Relaxed structures from a DFT study of HfCp2Me2 adsorbed on TiN(111), with a full layer of NH in the places of the next N

They can include metastable forms and reference structures, such as a clean host or a free molecule. Learned potentials proposed many of the starting structures, and made any amorphous part.

A slab (C12H28HfN48O12Ti48), relaxed in r2SCAN+rVV10 with the first 48 atoms held:
149
Lattice="10.3475 0 0 -5.1737 8.9612 0 0 0 31" pbc="T T F"
O 1.725 0 5
O 6.898 0 5
O -0.862 1.494 5
O 4.311 1.494 5
O 1.725 2.987 5
O 6.898 2.987 5
O -0.862 4.481 5
O 4.311 4.481 5
O -3.449 5.974 5
O 1.725 5.974 5
O -0.862 7.468 5
O 4.311 7.468 5
Ti 3.449 0 5.95
Ti 8.623 0 5.95
Ti 0.862 1.494 5.95
Ti 6.036 1.494 5.95
Ti -1.725 2.987 5.95
Ti 3.449 2.987 5.95
Ti 0.862 4.481 5.95
Ti 6.036 4.481 5.95
Ti -1.725 5.974 5.95
Ti 3.449 5.974 5.95
Ti -4.311 7.468 5.95
Ti 0.862 7.468 5.95
N 0 0 7.17
N 5.174 0 7.17
N 2.587 1.494 7.17
N 7.761 1.494 7.17
N 0 2.987 7.17
N 5.174 2.987 7.17
N -2.587 4.481 7.17
N 2.587 4.481 7.17
N 0 5.974 7.17
N 5.174 5.974 7.17
N -2.587 7.468 7.17
N 2.587 7.468 7.17
Ti 1.725 0 8.389
Ti 6.898 0 8.389
Ti -0.862 1.494 8.389
Ti 4.311 1.494 8.389
Ti 1.725 2.987 8.389
Ti 6.898 2.987 8.389
Ti -0.862 4.481 8.389
Ti 4.311 4.481 8.389
Ti -3.449 5.974 8.389
Ti 1.725 5.974 8.389
Ti -0.862 7.468 8.389
Ti 4.311 7.468 8.389
N 3.449 0 9.609
N 8.624 0 9.613
N 0.861 1.493 9.612
N 6.037 1.494 9.609
N -1.724 2.986 9.611
N 3.449 2.988 9.609
N 0.862 4.48 9.61
N 6.036 4.481 9.61
N -1.725 5.973 9.609
N 3.449 5.975 9.612
N -4.312 7.468 9.612
N 0.864 7.468 9.61
Ti 5.176 0.001 10.828
Ti 10.346 0 10.847
Ti 2.59 1.495 10.832
Ti 7.761 1.493 10.838
Ti 0 2.987 10.84
Ti 5.175 2.986 10.828
Ti -2.588 4.484 10.832
Ti 2.585 4.478 10.834
Ti 0.001 5.975 10.83
Ti 5.174 5.975 10.838
Ti -2.583 7.467 10.832
Ti 2.587 7.468 10.84
N 1.724 -0.001 12.05
N 4.313 1.495 12.045
N 6.898 2.986 12.047
N -0.862 4.481 12.048
N 4.311 4.479 12.047
N 1.724 5.974 12.049
N -0.861 7.466 12.045
N 6.901 0 12.055
N 9.485 1.49 12.062
N 1.725 2.987 12.053
N -3.448 5.973 12.052
N 4.311 7.47 12.062
Ti 3.448 0.002 13.265
Ti 8.629 0.004 13.318
Ti 0.871 1.507 13.294
Ti 6.028 1.491 13.277
Ti -1.72 2.983 13.28
Ti 3.451 2.998 13.282
Ti 0.867 4.493 13.283
Ti 6.042 4.473 13.279
Ti -1.724 5.967 13.282
Ti 3.453 5.984 13.284
Ti -4.304 7.46 13.292
Ti 0.854 7.475 13.276
N 0.001 2.994 14.35
N 5.175 5.965 14.345
N 0.013 0 14.361
N 5.167 0 14.354
N 2.591 1.494 14.352
N 7.756 1.496 14.362
N 5.174 2.985 14.357
N 2.59 4.486 14.358
N 7.762 4.475 14.357
N -0.001 5.976 14.358
N -2.584 7.467 14.35
N 2.582 7.466 14.363
H 2.689 1.454 15.36
H 7.639 1.539 15.368
H -0.045 3.05 15.361
H 5.164 2.974 15.372
H 7.759 4.444 15.371
H 2.588 4.488 15.373
H 5.141 5.869 15.353
H -0.014 5.97 15.373
H 2.461 7.417 15.368
H -2.495 7.486 15.36
H -5.029 8.951 15.366
H -0.046 8.951 15.369
H 9.341 1.216 16.603
H 4.236 7.558 16.55
H 1.436 2.28 16.828
H -3.661 6.521 16.809
H -2.375 8.924 16.791
C -0.544 1.543 17.525
C 4.683 7.221 17.475
C 0.742 2.121 17.641
C 5.974 6.657 17.609
C -2.344 8.895 17.887
H 3.391 0.818 18.21
H -1.766 8.006 18.164
C 9.228 1.502 18.822
C 4.08 7.229 18.761
Hf -4.378 8.86 18.843
C 0.964 2.425 19.001
C 6.172 6.332 18.968
H 3.086 7.58 18.992
H 8.244 1.134 19.068
H 1.871 2.837 19.417
H -3.272 5.924 19.395
C -0.187 2.052 19.73
C 5.001 6.677 19.678
H 4.85 6.564 20.74
H -0.317 2.144 20.796
C -3.651 8.841 20.963
H -3.03 7.959 21.145
H 2.132 0.767 21.165
H -4.446 8.828 21.718

A slab (C12H28HfN48O12Ti48), relaxed in r2SCAN+rVV10 with the first 48 atoms held:
149
Lattice="10.3475 0 0 -5.1737 8.9612 0 0 0 31" pbc="T T F"
O 1.725 0 5
O 6.898 0 5
O -0.862 1.494 5
O 4.311 1.494 5
O 1.725 2.987 5
O 6.898 2.987 5
O -0.862 4.481 5
O 4.311 4.481 5
O -3.449 5.974 5
O 1.725 5.974 5
O -0.862 7.468 5
O 4.311 7.468 5
Ti 3.449 0 5.95
Ti 8.623 0 5.95
Ti 0.862 1.494 5.95
Ti 6.036 1.494 5.95
Ti -1.725 2.987 5.95
Ti 3.449 2.987 5.95
Ti 0.862 4.481 5.95
Ti 6.036 4.481 5.95
Ti -1.725 5.974 5.95
Ti 3.449 5.974 5.95
Ti -4.311 7.468 5.95
Ti 0.862 7.468 5.95
N 0 0 7.17
N 5.174 0 7.17
N 2.587 1.494 7.17
N 7.761 1.494 7.17
N 0 2.987 7.17
N 5.174 2.987 7.17
N -2.587 4.481 7.17
N 2.587 4.481 7.17
N 0 5.974 7.17
N 5.174 5.974 7.17
N -2.587 7.468 7.17
N 2.587 7.468 7.17
Ti 1.725 0 8.389
Ti 6.898 0 8.389
Ti -0.862 1.494 8.389
Ti 4.311 1.494 8.389
Ti 1.725 2.987 8.389
Ti 6.898 2.987 8.389
Ti -0.862 4.481 8.389
Ti 4.311 4.481 8.389
Ti -3.449 5.974 8.389
Ti 1.725 5.974 8.389
Ti -0.862 7.468 8.389
Ti 4.311 7.468 8.389
N 3.449 -0.001 9.613
N 8.624 0 9.61
N 0.864 1.493 9.611
N 6.036 1.493 9.61
N -1.724 2.987 9.609
N 3.449 2.986 9.61
N 0.862 4.481 9.61
N 6.036 4.481 9.609
N -1.725 5.976 9.612
N 3.449 5.975 9.609
N -4.31 7.468 9.612
N 0.861 7.468 9.611
Ti 0.002 0.001 10.839
Ti 5.174 0.002 10.839
Ti 2.588 1.495 10.839
Ti 7.76 1.494 10.83
Ti 0 2.991 10.833
Ti 5.173 2.986 10.828
Ti -2.586 4.479 10.832
Ti 2.588 4.481 10.83
Ti 0 5.976 10.839
Ti 5.172 5.974 10.832
Ti -2.585 7.471 10.846
Ti 2.59 7.469 10.832
N 6.899 0.002 12.049
N -0.862 1.495 12.048
N 1.726 2.988 12.049
N 6.899 2.986 12.045
N 4.31 4.481 12.045
N -3.448 5.975 12.05
N 1.726 5.975 12.048
N 1.727 0 12.062
N 4.31 1.492 12.055
N -0.862 4.481 12.053
N -0.864 7.47 12.062
N 4.311 7.468 12.053
Ti 3.45 0.001 13.316
Ti 8.615 0.006 13.281
Ti 0.87 1.492 13.281
Ti 6.039 1.509 13.277
Ti -1.714 2.987 13.282
Ti 3.461 2.997 13.278
Ti 0.871 4.477 13.281
Ti 6.04 4.487 13.264
Ti -1.716 5.968 13.295
Ti 3.444 5.983 13.283
Ti 0.858 7.474 13.281
Ti 6.027 7.472 13.295
N 10.342 0.004 14.349
N 7.76 4.478 14.35
N 0.007 5.971 14.348
N 5.178 0.004 14.362
N 2.588 1.5 14.363
N 7.761 1.497 14.358
N 0.005 2.984 14.357
N 5.178 2.995 14.355
N 2.59 4.482 14.358
N 5.172 5.972 14.35
N -2.592 7.458 14.362
N 2.582 7.47 14.357
H 5.267 0.065 15.371
H 10.292 0.064 15.359
H 7.756 1.492 15.373
H 2.597 1.605 15.371
H 0.011 2.964 15.372
H 5.19 3.014 15.37
H 7.673 4.395 15.356
H 2.588 4.476 15.373
H 5.143 5.856 15.357
H 0.087 5.961 15.358
H -2.661 7.34 15.367
H 2.561 7.466 15.372
H -0.977 7.65 16.626
H -3.233 8.947 16.633
H -1.295 5 16.776
H 6.336 4.997 16.765
H 4.983 7.343 16.793
C -0.925 7.06 17.53
C -3.763 8.693 17.54
C -1.078 5.655 17.607
C 5.447 7.856 17.622
C 6.321 4.954 17.86
H 6.805 4.012 18.146
H 5.268 4.897 18.16
C 1.703 0.195 18.85
Hf -3.015 6.701 18.846
C -0.663 7.539 18.841
C -0.922 5.271 18.955
C 5.046 7.793 18.974
H 2.503 0.867 19.122
H -0.481 8.566 19.116
H -1.024 4.268 19.343
H 4.233 7.201 19.365
C -0.658 6.43 19.717
C -4.425 8.602 19.731
H -0.508 6.465 20.784
H -4.463 8.745 20.8
C -3.389 6.034 20.953
H 7.417 5.055 21.128
H 5.882 5.938 21.136
H -2.998 6.709 21.722

A slab (C12H28HfN48O12Ti48), relaxed in r2SCAN+rVV10 with the first 48 atoms held:
149
Lattice="10.3475 0 0 -5.1737 8.9612 0 0 0 31" pbc="T T F"
O 1.725 0 5
O 6.898 0 5
O -0.862 1.494 5
O 4.311 1.494 5
O 1.725 2.987 5
O 6.898 2.987 5
O -0.862 4.481 5
O 4.311 4.481 5
O -3.449 5.974 5
O 1.725 5.974 5
O -0.862 7.468 5
O 4.311 7.468 5
Ti 3.449 0 5.95
Ti 8.623 0 5.95
Ti 0.862 1.494 5.95
Ti 6.036 1.494 5.95
Ti -1.725 2.987 5.95
Ti 3.449 2.987 5.95
Ti 0.862 4.481 5.95
Ti 6.036 4.481 5.95
Ti -1.725 5.974 5.95
Ti 3.449 5.974 5.95
Ti -4.311 7.468 5.95
Ti 0.862 7.468 5.95
N 0 0 7.17
N 5.174 0 7.17
N 2.587 1.494 7.17
N 7.761 1.494 7.17
N 0 2.987 7.17
N 5.174 2.987 7.17
N -2.587 4.481 7.17
N 2.587 4.481 7.17
N 0 5.974 7.17
N 5.174 5.974 7.17
N -2.587 7.468 7.17
N 2.587 7.468 7.17
Ti 1.725 0 8.389
Ti 6.898 0 8.389
Ti -0.862 1.494 8.389
Ti 4.311 1.494 8.389
Ti 1.725 2.987 8.389
Ti 6.898 2.987 8.389
Ti -0.862 4.481 8.389
Ti 4.311 4.481 8.389
Ti -3.449 5.974 8.389
Ti 1.725 5.974 8.389
Ti -0.862 7.468 8.389
Ti 4.311 7.468 8.389
N 3.449 0 9.611
N 8.623 0 9.609
N 0.862 1.495 9.61
N 6.036 1.494 9.609
N -1.724 2.989 9.611
N 3.448 2.988 9.611
N 0.862 4.481 9.613
N 6.037 4.481 9.61
N -1.724 5.974 9.613
N 3.449 5.974 9.611
N -4.311 7.468 9.611
N 0.861 7.467 9.612
Ti 0 0.002 10.83
Ti 5.172 0.004 10.833
Ti 2.586 1.494 10.833
Ti 7.761 1.494 10.829
Ti 0 2.989 10.839
Ti 5.175 2.988 10.83
Ti -2.586 4.481 10.838
Ti 2.588 4.483 10.838
Ti 0 5.974 10.845
Ti 5.174 5.974 10.832
Ti -2.586 7.47 10.838
Ti 2.59 7.468 10.834
N 6.899 0.002 12.044
N -0.862 1.495 12.048
N 4.31 1.493 12.049
N 6.899 2.988 12.047
N 4.311 7.467 12.049
N 1.726 0.001 12.05
N 1.723 2.988 12.052
N -0.862 4.482 12.061
N 4.311 4.482 12.05
N -3.449 5.974 12.051
N 1.726 5.973 12.056
N -0.865 7.469 12.056
Ti 8.628 0.013 13.275
Ti 0.871 1.491 13.28
Ti 6.044 1.505 13.273
Ti -1.722 2.993 13.284
Ti 3.454 2.985 13.275
Ti 0.864 4.481 13.303
Ti 6.029 4.487 13.28
Ti -1.727 5.976 13.301
Ti 3.444 5.98 13.295
Ti 0.867 7.476 13.275
Ti 6.03 7.471 13.274
Ti -1.718 8.959 13.296
N 5.18 0.004 14.35
N 2.587 7.475 14.35
N -0.001 0.002 14.353
N 2.589 1.493 14.359
N 7.76 1.494 14.357
N 0.002 2.982 14.36
N 5.174 2.988 14.353
N 2.589 4.477 14.356
N 7.754 4.48 14.36
N 0.002 5.98 14.356
N 5.171 5.976 14.359
N -2.593 7.468 14.355
H 5.251 0.066 15.359
H 2.569 1.501 15.374
H 7.741 1.462 15.372
H -0.022 2.88 15.369
H 5.167 2.971 15.368
H 2.629 4.395 15.366
H 7.679 4.408 15.369
H 5.187 5.964 15.374
H 0.046 6.073 15.365
H -2.688 7.458 15.364
H 2.604 7.56 15.36
H 5.163 8.946 15.368
H 0.616 4.512 16.692
H -1.636 5.797 16.72
H 1.44 8.467 16.73
H 2.768 6.097 16.788
H -1.288 8.447 16.752
C 1.161 4.782 17.586
C 2.309 5.607 17.634
C -1.665 6.426 17.599
C -1.495 7.83 17.614
C 1.467 8.527 17.823
H 6.17 0.517 18.099
H 2.525 8.578 18.109
C 0.882 4.351 18.909
C -1.907 6.005 18.933
Hf 0.454 6.811 18.859
C -1.62 8.273 18.948
C 2.729 5.695 18.978
H 0.079 3.694 19.205
H 3.672 0.328 19.291
H -2.095 4.992 19.255
H 3.555 6.285 19.346
C 1.855 4.913 19.765
C -1.883 7.149 19.762
H 1.906 4.791 20.835
H -2.013 7.16 20.833
C 0.871 7.521 20.944
H 1.951 7.607 21.106
H 0.428 8.51 21.103
H 0.484 6.871 21.736

A slab (C12H28HfN48O12Ti48), relaxed in r2SCAN+rVV10 with the first 48 atoms held:
149
Lattice="10.3475 0 0 -5.1737 8.9612 0 0 0 31" pbc="T T F"
O 1.725 0 5
O 6.898 0 5
O -0.862 1.494 5
O 4.311 1.494 5
O 1.725 2.987 5
O 6.898 2.987 5
O -0.862 4.481 5
O 4.311 4.481 5
O -3.449 5.974 5
O 1.725 5.974 5
O -0.862 7.468 5
O 4.311 7.468 5
Ti 3.449 0 5.95
Ti 8.623 0 5.95
Ti 0.862 1.494 5.95
Ti 6.036 1.494 5.95
Ti -1.725 2.987 5.95
Ti 3.449 2.987 5.95
Ti 0.862 4.481 5.95
Ti 6.036 4.481 5.95
Ti -1.725 5.974 5.95
Ti 3.449 5.974 5.95
Ti -4.311 7.468 5.95
Ti 0.862 7.468 5.95
N 0 0 7.17
N 5.174 0 7.17
N 2.587 1.494 7.17
N 7.761 1.494 7.17
N 0 2.987 7.17
N 5.174 2.987 7.17
N -2.587 4.481 7.17
N 2.587 4.481 7.17
N 0 5.974 7.17
N 5.174 5.974 7.17
N -2.587 7.468 7.17
N 2.587 7.468 7.17
Ti 1.725 0 8.389
Ti 6.898 0 8.389
Ti -0.862 1.494 8.389
Ti 4.311 1.494 8.389
Ti 1.725 2.987 8.389
Ti 6.898 2.987 8.389
Ti -0.862 4.481 8.389
Ti 4.311 4.481 8.389
Ti -3.449 5.974 8.389
Ti 1.725 5.974 8.389
Ti -0.862 7.468 8.389
Ti 4.311 7.468 8.389
N 3.449 0 9.609
N 8.623 0 9.611
N 0.862 1.494 9.609
N 6.036 1.495 9.611
N -1.726 2.988 9.611
N 3.45 2.989 9.611
N 0.863 4.481 9.61
N 6.035 4.481 9.613
N -1.725 5.974 9.611
N 3.45 5.974 9.613
N 0.863 7.468 9.611
N 6.035 7.467 9.612
Ti -0.002 0.003 10.834
Ti 5.173 0.002 10.83
Ti 2.586 1.493 10.83
Ti 7.759 1.494 10.833
Ti 0.001 2.988 10.83
Ti 5.173 2.989 10.839
Ti -2.586 4.483 10.838
Ti 2.587 4.481 10.839
Ti 0 5.974 10.832
Ti 5.173 5.974 10.845
Ti -2.584 7.468 10.834
Ti 2.588 7.47 10.838
N 1.725 0.002 12.044
N 4.311 1.494 12.048
N 9.484 1.493 12.05
N 1.725 2.988 12.048
N -0.863 7.467 12.049
N 6.899 0.001 12.05
N 6.897 2.989 12.053
N -0.863 4.482 12.051
N 4.312 4.482 12.062
N -3.448 5.973 12.056
N 1.725 5.974 12.052
N 4.308 7.469 12.056
Ti 3.454 0.013 13.276
Ti 0.87 1.505 13.275
Ti 6.044 1.491 13.28
Ti -1.721 2.985 13.277
Ti 3.452 2.993 13.285
Ti 0.855 4.487 13.28
Ti 6.038 4.481 13.303
Ti -1.73 5.98 13.296
Ti 3.447 5.976 13.302
Ti -4.307 7.476 13.274
Ti 0.857 7.471 13.275
Ti 3.455 8.96 13.296
N 0.005 0.004 14.351
N 5.173 0.001 14.353
N 2.586 1.494 14.357
N 7.763 1.492 14.359
N 0.001 2.988 14.354
N 5.176 2.982 14.36
N -2.585 4.478 14.358
N 2.58 4.48 14.36
N -0.003 5.976 14.359
N 5.176 5.98 14.357
N -2.587 7.475 14.351
N 2.581 7.467 14.355
H 0.07 0.059 15.361
H 2.566 1.461 15.372
H 7.743 1.502 15.374
H 5.151 2.882 15.37
H -0.008 2.97 15.368
H -2.544 4.405 15.368
H 2.502 4.406 15.368
H 0.013 5.964 15.374
H 5.226 6.074 15.365
H 2.486 7.458 15.364
H -2.576 7.555 15.361
H -0.01 8.945 15.368
H 5.833 4.512 16.7
H 3.557 5.769 16.696
H -2.388 6.127 16.841
H 3.855 8.424 16.784
H -3.762 8.453 16.762
C 6.36 4.782 17.604
C 3.503 6.379 17.587
C 3.646 7.786 17.63
C -2.853 5.625 17.676
C -3.758 8.521 17.856
H 0.919 0.502 18.116
H -2.707 8.597 18.161
C 6.067 4.337 18.92
C 3.25 5.928 18.908
Hf 5.597 6.786 18.881
C -2.456 5.709 19.028
C 3.493 8.2 18.971
H 5.267 3.668 19.198
H 3.073 4.907 19.208
H 8.762 0.251 19.336
H -1.645 6.309 19.413
C 7.017 4.908 19.795
C 3.241 7.056 19.759
H 3.096 7.044 20.828
H 7.053 4.78 20.865
C 5.975 7.494 20.974
H -3.297 7.603 21.149
H -4.84 8.472 21.137
H 5.594 6.829 21.757

A slab (C12H28HfN48O12Ti48), relaxed in rev-vdW-DF2 with the first 48 atoms held:
149
Lattice="10.362 0 0 -5.181 8.9737 0 0 0 31.0434" pbc="T T F"
O 1.727 0 5.007
O 6.908 0 5.007
O -0.863 1.496 5.007
O 4.317 1.496 5.007
O 1.727 2.991 5.007
O 6.908 2.991 5.007
O -0.863 4.487 5.007
O 4.317 4.487 5.007
O -3.454 5.982 5.007
O 1.727 5.982 5.007
O -0.863 7.479 5.007
O 4.317 7.479 5.007
Ti 3.454 0 5.958
Ti 8.635 0 5.958
Ti 0.863 1.496 5.958
Ti 6.045 1.496 5.958
Ti -1.727 2.991 5.958
Ti 3.454 2.991 5.958
Ti 0.863 4.487 5.958
Ti 6.045 4.487 5.958
Ti -1.727 5.982 5.958
Ti 3.454 5.982 5.958
Ti -4.317 7.479 5.958
Ti 0.863 7.479 5.958
N 0 0 7.18
N 5.181 0 7.18
N 2.591 1.496 7.18
N 7.772 1.496 7.18
N 0 2.991 7.18
N 5.181 2.991 7.18
N -2.591 4.487 7.18
N 2.591 4.487 7.18
N 0 5.982 7.18
N 5.181 5.982 7.18
N -2.591 7.479 7.18
N 2.591 7.479 7.18
Ti 1.727 0 8.401
Ti 6.908 0 8.401
Ti -0.863 1.496 8.401
Ti 4.317 1.496 8.401
Ti 1.727 2.991 8.401
Ti 6.908 2.991 8.401
Ti -0.863 4.487 8.401
Ti 4.317 4.487 8.401
Ti -3.454 5.982 8.401
Ti 1.727 5.982 8.401
Ti -0.863 7.479 8.401
Ti 4.317 7.479 8.401
N 3.454 0 9.626
N 8.636 0 9.623
N 0.865 1.495 9.624
N 6.044 1.495 9.623
N -1.726 2.992 9.622
N 3.454 2.991 9.623
N 0.863 4.488 9.623
N 6.045 4.488 9.622
N -1.727 5.984 9.625
N 3.454 5.984 9.623
N -4.316 7.479 9.625
N 0.863 7.479 9.625
Ti 7.772 1.497 10.847
Ti 0 2.995 10.848
Ti 5.181 2.991 10.845
Ti -2.59 4.485 10.848
Ti 2.592 4.487 10.845
Ti 5.18 5.982 10.848
Ti 2.595 7.48 10.849
Ti 0.002 0.001 10.854
Ti 5.182 0.002 10.855
Ti 2.592 1.498 10.854
Ti 0.001 5.984 10.854
Ti -2.588 7.482 10.861
N 1.73 0 12.076
N 6.909 0.001 12.065
N -0.863 1.496 12.065
N 4.317 1.494 12.071
N 1.729 2.992 12.064
N 6.91 2.99 12.062
N -0.863 4.486 12.068
N 4.317 4.487 12.062
N -3.453 5.984 12.065
N 1.729 5.983 12.064
N -0.864 7.48 12.077
N 4.318 7.478 12.069
Ti 3.455 0.001 13.33
Ti 8.628 0.004 13.298
Ti 0.87 1.493 13.295
Ti 6.048 1.51 13.292
Ti -1.717 2.991 13.299
Ti 3.465 2.999 13.292
Ti 0.873 4.481 13.294
Ti 6.048 4.492 13.282
Ti -1.718 5.977 13.307
Ti 3.449 5.989 13.297
Ti 0.86 7.483 13.297
Ti 6.036 7.48 13.307
N 5.185 0.003 14.388
N 10.358 0.002 14.377
N 2.592 1.5 14.388
N 7.772 1.498 14.385
N 0.005 2.988 14.383
N 5.186 2.998 14.381
N -2.59 4.486 14.376
N 2.592 4.487 14.384
N 0.007 5.979 14.372
N 5.181 5.981 14.377
N -2.595 7.469 14.385
N 2.586 7.479 14.384
H 5.266 0.066 15.406
H 10.317 0.053 15.397
H 7.767 1.496 15.409
H 2.594 1.599 15.407
H 0.017 2.966 15.407
H 5.195 3.014 15.405
H 7.696 4.427 15.394
H 2.591 4.481 15.408
H 5.155 5.885 15.395
H 0.089 5.95 15.39
H -2.658 7.366 15.4
H 2.569 7.474 15.409
H -0.928 7.57 16.669
H -3.147 8.946 16.747
H -1.257 4.907 16.892
H 6.361 4.974 16.89
H 5.059 7.346 16.929
C -0.861 6.996 17.591
C -1.02 5.589 17.706
C -3.671 8.688 17.665
C 5.543 7.856 17.758
C 6.384 4.936 17.994
H 6.873 3.985 18.27
H 5.334 4.89 18.332
C -0.563 7.506 18.888
C 1.822 0.172 18.977
Hf -2.924 6.683 18.962
C -0.833 5.235 19.065
C 5.156 7.793 19.12
H -0.366 8.547 19.134
H 2.635 0.844 19.243
H -0.929 4.235 19.481
H 4.334 7.205 19.521
C -0.544 6.416 19.794
C -4.312 8.595 19.872
H -0.364 6.476 20.864
H -4.338 8.742 20.948
C -3.263 6.03 21.091
H -2.807 5.04 21.262
H 6.019 5.945 21.296
H -2.845 6.709 21.854

A slab (C12H28HfN48O12Ti48), relaxed in vdW-DF2 with the first 48 atoms held:
149
Lattice="10.6041 0 0 -5.3021 9.1834 0 0 0 31.7688" pbc="T T F"
O 1.768 0 5.124
O 7.069 0 5.124
O -0.883 1.531 5.124
O 4.418 1.531 5.124
O 1.768 3.061 5.124
O 7.069 3.061 5.124
O -0.883 4.592 5.124
O 4.418 4.592 5.124
O -3.535 6.122 5.124
O 1.768 6.122 5.124
O -0.883 7.653 5.124
O 4.418 7.653 5.124
Ti 3.534 0 6.098
Ti 8.837 0 6.098
Ti 0.883 1.531 6.098
Ti 6.186 1.531 6.098
Ti -1.768 3.061 6.098
Ti 3.534 3.061 6.098
Ti 0.883 4.592 6.098
Ti 6.186 4.592 6.098
Ti -1.768 6.122 6.098
Ti 3.534 6.122 6.098
Ti -4.418 7.653 6.098
Ti 0.883 7.653 6.098
N 0 0 7.348
N 5.302 0 7.348
N 2.651 1.531 7.348
N 7.953 1.531 7.348
N 0 3.061 7.348
N 5.302 3.061 7.348
N -2.651 4.592 7.348
N 2.651 4.592 7.348
N 0 6.122 7.348
N 5.302 6.122 7.348
N -2.651 7.653 7.348
N 2.651 7.653 7.348
Ti 1.768 0 8.597
Ti 7.069 0 8.597
Ti -0.883 1.531 8.597
Ti 4.418 1.531 8.597
Ti 1.768 3.061 8.597
Ti 7.069 3.061 8.597
Ti -0.883 4.592 8.597
Ti 4.418 4.592 8.597
Ti -3.535 6.122 8.597
Ti 1.768 6.122 8.597
Ti -0.883 7.653 8.597
Ti 4.418 7.653 8.597
N 3.535 0 9.85
N 8.838 0 9.847
N 0.885 1.53 9.848
N 6.186 1.53 9.847
N -1.766 3.061 9.846
N 3.535 3.061 9.847
N 0.884 4.592 9.847
N 6.186 4.592 9.847
N -1.767 6.123 9.848
N 3.535 6.123 9.847
N -4.417 7.653 9.848
N 0.883 7.654 9.848
Ti 0.002 0.001 11.105
Ti 5.305 0.002 11.106
Ti 2.652 1.533 11.106
Ti 7.953 1.532 11.1
Ti -0.001 3.064 11.1
Ti 5.302 3.06 11.098
Ti -2.649 4.59 11.101
Ti 2.654 4.592 11.099
Ti 0.001 6.125 11.105
Ti 5.301 6.123 11.101
Ti -2.649 7.655 11.111
Ti 2.655 7.654 11.101
N 7.071 0.001 12.345
N -0.884 1.532 12.344
N 4.419 1.53 12.349
N 1.769 3.062 12.343
N 7.07 3.059 12.342
N -0.883 4.591 12.346
N 4.418 4.591 12.342
N -3.534 6.123 12.345
N 1.77 6.122 12.343
N 4.419 7.652 12.348
N 1.769 0 12.352
N -0.883 7.654 12.352
Ti 3.537 0.003 13.631
Ti 8.832 0.004 13.612
Ti 0.89 1.528 13.61
Ti 6.189 1.542 13.612
Ti -1.758 3.061 13.617
Ti 3.545 3.068 13.612
Ti 0.892 4.587 13.607
Ti 6.19 4.596 13.597
Ti -1.76 6.118 13.621
Ti 3.531 6.129 13.616
Ti 0.88 7.658 13.613
Ti 6.18 7.655 13.623
N -0.003 0.003 14.69
N 5.305 0.002 14.7
N 2.652 1.533 14.699
N 7.954 1.532 14.698
N 0.004 3.059 14.696
N 5.306 3.066 14.694
N -2.65 4.59 14.689
N 2.653 4.592 14.697
N 0.006 6.119 14.685
N 5.301 6.12 14.691
N -2.653 7.646 14.696
N 2.648 7.653 14.697
H 5.35 0.037 15.718
H 10.57 0.046 15.707
H 7.95 1.529 15.718
H 2.65 1.592 15.717
H 0.017 3.044 15.716
H 5.316 3.083 15.714
H 2.65 4.587 15.717
H 7.899 4.551 15.706
H 5.287 6.049 15.706
H 0.071 6.094 15.701
H -2.681 7.596 15.712
H 2.635 7.652 15.717
H -0.899 7.64 17.154
H -3.189 9.134 17.224
H -1.255 4.977 17.322
H 6.499 5.064 17.279
H 5.223 7.574 17.309
C -1.035 5.639 18.145
C -0.861 7.051 18.058
C -3.74 8.862 18.112
C 5.694 8.051 18.154
C 6.495 5.008 18.374
H 6.958 4.052 18.649
H 5.445 4.977 18.69
C 1.849 0.103 19.445
Hf -3.03 6.747 19.398
C -0.583 7.538 19.372
C -0.879 5.26 19.505
C 5.266 7.967 19.507
H -0.379 8.564 19.637
H 2.658 0.751 19.744
H -0.98 4.26 19.899
H 4.421 7.402 19.869
C -0.593 6.43 20.262
C -4.445 8.736 20.303
H -0.427 6.47 21.327
H -4.501 8.865 21.372
C -3.438 6.041 21.529
H 7.599 5.047 21.69
H 6.087 5.97 21.706
H -3.028 6.699 22.303
